Relaxed structures from a DFT study of the etch step (*Ge)2(*GeH)SiF + HF(g) → (*Ge)(*GeH)SiF2 + *GeH (HF breaking the Si-Ge back bond; Ge in place of three of the site's Si neighbours) on Si(100)-(2×1), with one H on each dimer atom

They can include metastable forms and reference structures, such as a clean host or a free molecule. Learned potentials proposed many of the starting structures, and made any amorphous part.

A slab (F2Ge3H24Si53), relaxed in r2SCAN+rVV10 with the first 32 atoms held:
82
Lattice="10.8715 0 0 0 10.8715 0 0 0 25" pbc="T T F"
H 0.806 0.806 6.005
H 6.239 0.804 6
H 1.912 1.912 6.005
H 7.35 1.914 6
H 3.524 3.524 6.005
H 8.957 3.522 6
H 4.63 4.63 6.005
H 10.068 4.632 6
H 0.804 6.239 6
H 6.242 6.242 6.005
H 7.348 7.348 6.005
H 1.914 7.35 6
H 3.522 8.957 6
H 8.959 8.959 6.005
H 4.632 10.068 6
H 10.066 10.066 6.005
Si 0 0 6.928
Si 5.436 0 6.928
Si 2.718 2.718 6.928
Si 8.154 2.718 6.928
Si 0 5.436 6.928
Si 5.436 5.436 6.928
Si 2.718 8.154 6.928
Si 8.154 8.154 6.928
Si 4.077 1.359 8.287
Si 9.513 1.359 8.287
Si 1.359 4.077 8.287
Si 6.795 4.077 8.287
Si 4.077 6.795 8.287
Si 9.513 6.795 8.287
Si 1.359 9.513 8.287
Si 6.795 9.513 8.287
Si 8.13 0.024 9.645
Si 5.461 2.691 9.645
Si 10.851 2.741 9.644
Si 8.174 5.414 9.64
Si 2.698 5.456 9.647
Si 0.021 8.133 9.641
Si 5.41 8.176 9.644
Si 2.739 10.854 9.642
Si 1.358 1.361 10.925
Si 4.081 4.07 10.922
Si 6.793 6.794 10.917
Si 9.514 9.515 10.919
Si 6.795 1.357 11.091
Si 9.509 4.078 11.077
Si 1.359 6.798 11.077
Si 4.072 9.516 11.079
Si 2.735 2.704 12.241
Si 5.454 5.417 12.232
Si 8.15 8.157 12.23
Si 0.004 10.866 12.241
Si 8.166 2.714 12.487
Si 10.849 5.459 12.465
Si 2.695 8.178 12.474
Si 5.434 10.86 12.489
Si 9.589 1.272 13.729
Si 3.988 1.401 13.734
Si 6.751 4.159 13.726
Ge 4.16 6.752 13.742
Si 9.436 6.885 13.721
Si 6.876 9.435 13.728
Si 1.273 9.583 13.744
Ge 1.397 4.001 13.755
Si 3.245 4.916 14.937
Si 8.656 10.364 14.944
Si 2.211 0.478 14.971
Si 0.493 2.161 14.982
Ge 4.965 3.187 14.989
Si 7.673 5.943 14.951
Si 5.99 7.657 14.981
Si 10.355 8.661 14.958
H 8.068 5.551 16.337
H 8.27 10.748 16.334
H 2.603 0.106 16.359
H 0.108 2.545 16.372
H 5.342 2.817 16.429
F 2.63 8.026 16.44
H 5.618 8.031 16.374
H 10.704 8.274 16.354
F 2.839 5.389 16.46
H 2.669 7.107 16.605

A slab (F2Ge3H24Si53), relaxed in r2SCAN+rVV10 with the first 32 atoms held:
82
Lattice="10.8715 0 0 0 10.8715 0 0 0 25" pbc="T T F"
H 0.806 0.806 6.006
H 6.239 0.804 6
H 1.912 1.912 6.006
H 7.35 1.914 6
H 3.524 3.524 6.006
H 8.957 3.522 6
H 4.63 4.63 6.006
H 10.068 4.632 6
H 0.804 6.239 6
H 6.242 6.242 6.006
H 7.348 7.348 6.006
H 1.914 7.35 6
H 3.522 8.957 6
H 8.959 8.959 6.006
H 4.632 10.068 6
H 10.066 10.066 6.006
Si 0 0 6.928
Si 5.436 0 6.928
Si 2.718 2.718 6.928
Si 8.154 2.718 6.928
Si 0 5.436 6.928
Si 5.436 5.436 6.928
Si 2.718 8.154 6.928
Si 8.154 8.154 6.928
Si 4.077 1.359 8.287
Si 9.513 1.359 8.287
Si 1.359 4.077 8.287
Si 6.795 4.077 8.287
Si 4.077 6.795 8.287
Si 9.513 6.795 8.287
Si 1.359 9.513 8.287
Si 6.795 9.513 8.287
Si 2.728 0.009 9.635
Si 8.126 0.025 9.643
Si 5.451 2.692 9.647
Si 8.194 5.406 9.647
Si 2.695 5.452 9.648
Si 0.021 8.121 9.639
Si 5.417 8.171 9.636
Si 10.855 2.743 9.653
Si 4.06 4.059 10.934
Si 6.804 6.784 10.907
Si 9.507 9.502 10.903
Si 1.366 1.384 10.953
Si 4.081 9.547 11.029
Si 6.789 1.362 11.087
Si 9.538 4.08 11.109
Si 1.357 6.786 11.083
Si 5.451 5.407 12.207
Si 8.154 8.142 12.228
Si 10.856 10.865 12.213
Si 2.733 2.721 12.314
Si 2.693 8.231 12.393
Si 8.15 2.722 12.483
Si 0.022 5.445 12.54
Si 5.434 10.849 12.476
Ge 4.193 6.845 13.611
Si 9.539 1.233 13.693
Si 6.727 4.168 13.725
Si 9.429 6.873 13.734
Si 6.864 9.413 13.719
Si 1.26 9.581 13.698
Si 3.996 1.364 13.75
Ge 1.406 3.958 13.906
H 3.24 5.883 14.339
Si 10.357 8.658 14.94
Si 8.637 10.34 14.934
Si 2.182 0.447 14.962
Si 0.407 2.072 14.983
Ge 5.081 3.059 15.049
Si 7.649 5.945 14.961
Si 5.959 7.656 14.98
Si 3.057 4.213 15.69
H 2.559 0.023 16.341
H 5.679 2.49 16.345
H 8.03 5.549 16.348
H 10.752 8.288 16.331
H 8.263 10.741 16.322
H 10.843 2.394 16.37
H 5.544 8.044 16.357
F 3.17 5.535 16.583
F 2.524 3.17 16.798
